Relaxed surfaces of TaHfTi3N4 (Cm)

Miller indices refer to the conventional cell with roughly a = 9.6 Å, b = 4.4 Å, c = 6.8 Å, beta = 135.0°. A slab's termination, or an adsorbate's site, needn't be the most stable one. Unless it was free, the lattice is the bulk crystal's, which may come from another functional.

A (010) slab (4 Hf, 16 N, 4 Ta and 12 Ti atoms), relaxed in RPBE:
36
Lattice="6.8037 0 0 0.0619 6.8695 0 0 0 21.6443" pbc="T T F"
N 4.739 0.737 7.42
N 0.722 2.038 7.407
N 6.104 4.793 7.419
N 2.127 6.185 7.435
Hf 1.35 4.153 7.533
Ta 6.795 0.03 7.557
Ti 2.663 1.234 7.673
Ti 5.555 2.676 7.654
Ti 4.223 5.623 7.659
N 2.722 1.361 9.742
Ti 0.703 2.073 9.734
N 5.493 2.786 9.734
Ta 3.438 3.444 9.689
N 1.364 4.124 9.665
Ti 6.151 4.768 9.736
N 4.108 5.483 9.733
Ti 2.098 6.206 9.741
Hf 4.806 0.679 9.756
Ti 2.718 1.333 11.908
N 0.676 2.048 11.911
Ti 5.469 2.771 11.903
Hf 1.435 4.114 11.889
N 6.155 4.795 11.902
Ti 4.136 5.508 11.91
N 2.122 6.221 11.911
Ta 0.005 0.01 11.955
N 4.735 0.689 11.979
Ti 0.79 2.188 13.986
Ti 6.096 4.669 13.971
Ti 2.185 6.111 13.991
Hf 4.721 0.718 14.111
Ta 3.424 3.465 14.087
N 2.672 1.358 14.225
N 5.498 2.75 14.21
N 1.368 4.172 14.224
N 4.155 5.472 14.238

A (010) slab with CO added as an adsorbate (1 C, 4 Hf, 16 N, 1 O, 4 Ta and 12 Ti atoms), relaxed in RPBE with the first 18 atoms held:
38
Lattice="6.8037 0 0 0.0619 6.8695 0 0 0 21.6443" pbc="T T F"
N 4.739 0.737 6.17
N 0.722 2.038 6.157
N 6.104 4.793 6.169
N 2.127 6.185 6.185
Ta 6.795 0.03 6.307
Hf 1.35 4.153 6.283
Ti 2.663 1.234 6.423
Ti 5.555 2.676 6.404
Ti 4.223 5.623 6.409
Ta 3.438 3.444 8.439
N 1.364 4.124 8.415
Hf 4.806 0.679 8.506
N 2.722 1.361 8.492
Ti 0.703 2.073 8.484
N 5.493 2.786 8.484
Ti 6.151 4.768 8.486
N 4.108 5.483 8.483
Ti 2.098 6.206 8.491
Ti 2.708 1.335 10.649
Hf 1.428 4.104 10.619
N 6.15 4.815 10.639
N 2.102 6.221 10.645
N 0.668 2.056 10.689
Ti 5.463 2.8 10.651
Ti 4.111 5.512 10.65
Ta 6.797 0.025 10.794
N 4.723 0.705 10.756
Ti 6.162 4.748 12.699
Ti 2.123 6.114 12.709
Ti 0.72 2.092 12.789
Ta 3.424 3.488 12.791
Hf 4.732 0.715 12.923
N 2.688 1.379 12.929
N 5.419 2.816 12.852
N 1.391 4.084 12.918
N 4.141 5.46 12.98
C 0.163 6.753 13.104
O 6.549 0.783 14.146

A (010) slab with CO added as an adsorbate (1 C, 4 Hf, 16 N, 1 O, 4 Ta and 12 Ti atoms), relaxed in RPBE with the first 18 atoms held:
38
Lattice="6.8037 0 0 0.0619 6.8695 0 0 0 21.6443" pbc="T T F"
N 4.739 0.737 6.17
N 0.722 2.038 6.157
N 6.104 4.793 6.169
N 2.127 6.185 6.185
Ta 6.795 0.03 6.307
Hf 1.35 4.153 6.283
Ti 2.663 1.234 6.423
Ti 5.555 2.676 6.404
Ti 4.223 5.623 6.409
Ta 3.438 3.444 8.439
N 1.364 4.124 8.415
Hf 4.806 0.679 8.506
N 2.722 1.361 8.492
Ti 0.703 2.073 8.484
N 5.493 2.786 8.484
Ti 6.151 4.768 8.486
N 4.108 5.483 8.483
Ti 2.098 6.206 8.491
Ti 2.724 1.33 10.632
Ti 5.466 2.78 10.644
Hf 1.421 4.101 10.636
N 2.1 6.216 10.632
N 4.729 0.698 10.746
N 0.667 2.038 10.65
N 6.14 4.784 10.693
Ti 4.116 5.504 10.657
Ta 6.848 6.868 10.791
Ti 0.758 2.099 12.713
Ti 2.152 6.197 12.69
Ta 3.402 3.496 12.792
Ti 6.139 4.761 12.799
Hf 4.754 0.701 12.914
N 2.728 1.418 12.896
N 5.479 2.802 12.907
N 4.098 5.447 12.893
N 1.402 4.148 12.963
C 0.169 0.066 13.12
O 6.218 6.399 14.143
